Relaxed surfaces of HfReSi (P-62m)

Miller indices refer to the conventional cell with roughly a = 7.0 Å, c = 3.4 Å. A slab's termination, or an adsorbate's site, needn't be the most stable one. Unless it was free, the lattice is the bulk crystal's, which may come from another functional.

A (10-10) slab (6 Hf, 6 Re and 6 Si atoms), relaxed in RPBE:
18
Lattice="3.4229 0 0 0 7.0002 0 0 0 25.9515" pbc="T T F"
Hf 0 4.84 7.649
Si 1.711 0.081 7.809
Re 1.711 2.619 8.437
Hf 0 0.67 9.948
Re 1.711 5.301 9.94
Si 0 3.466 9.962
Re 1.711 2.603 11.509
Si 1.711 0.003 11.968
Hf 0 4.917 12.38
Hf 0 1.417 13.571
Si 1.711 3.503 13.983
Re 1.711 6.103 14.442
Re 1.711 1.801 16.012
Hf 0 4.17 16.004
Si 0 6.966 15.989
Re 1.711 6.119 17.515
Si 1.711 3.581 18.142
Hf 0 1.34 18.302

A (10-10) slab with H added as an adsorbate (1 H, 12 Hf, 12 Re and 12 Si atoms), relaxed in RPBE with the first 24 atoms held:
37
Lattice="6.8459 0 0 0 7.0002 0 0 0 25.9515" pbc="T T F"
Hf 0 4.84 6.399
Hf 3.423 4.84 6.399
Si 1.711 0.081 6.559
Si 5.134 0.081 6.559
Re 1.711 2.619 7.187
Re 5.134 2.619 7.187
Hf 0 0.67 8.698
Hf 3.423 0.67 8.698
Si 0 3.466 8.712
Si 3.423 3.466 8.712
Re 1.711 5.301 8.69
Re 5.134 5.301 8.69
Re 1.711 2.603 10.259
Re 5.134 2.603 10.259
Si 1.711 0.003 10.718
Si 5.134 0.003 10.718
Hf 0 4.917 11.13
Hf 3.423 4.917 11.13
Hf 0 1.417 12.321
Hf 3.423 1.417 12.321
Si 1.711 3.503 12.733
Si 5.134 3.503 12.733
Re 1.711 6.103 13.192
Re 5.134 6.103 13.192
Si 3.426 6.967 14.741
Si 6.843 6.967 14.741
Re 1.711 1.803 14.766
Re 5.135 1.8 14.767
Hf 0.007 4.176 14.758
Hf 3.415 4.176 14.758
Re 5.134 6.125 16.264
Re 1.712 6.163 16.272
Si 1.711 3.614 16.914
Si 5.135 3.605 16.88
Hf 3.436 1.374 17.049
Hf 6.833 1.374 17.049
H 1.712 0.14 17.834

A (10-10) slab with H added as an adsorbate (1 H, 12 Hf, 12 Re and 12 Si atoms), relaxed in RPBE with the first 24 atoms held:
37
Lattice="6.8459 0 0 0 7.0002 0 0 0 25.9515" pbc="T T F"
Hf 0 4.84 6.399
Hf 3.423 4.84 6.399
Si 1.711 0.081 6.559
Si 5.134 0.081 6.559
Re 1.711 2.619 7.187
Re 5.134 2.619 7.187
Hf 0 0.67 8.698
Hf 3.423 0.67 8.698
Si 0 3.466 8.712
Si 3.423 3.466 8.712
Re 1.711 5.301 8.69
Re 5.134 5.301 8.69
Re 1.711 2.603 10.259
Re 5.134 2.603 10.259
Si 1.711 0.003 10.718
Si 5.134 0.003 10.718
Hf 0 4.917 11.13
Hf 3.423 4.917 11.13
Hf 0 1.417 12.321
Hf 3.423 1.417 12.321
Si 1.711 3.503 12.733
Si 5.134 3.503 12.733
Re 1.711 6.103 13.192
Re 5.134 6.103 13.192
Hf 0 4.161 14.737
Si 0 6.979 14.713
Si 3.423 6.969 14.738
Re 1.718 1.801 14.765
Re 5.128 1.801 14.765
Hf 3.423 4.178 14.775
Re 1.679 6.133 16.286
Re 5.167 6.133 16.286
Si 1.667 3.599 16.904
Si 5.179 3.599 16.904
Hf 0 1.388 17.036
Hf 3.423 1.373 17.051
H 0 6.222 17.355
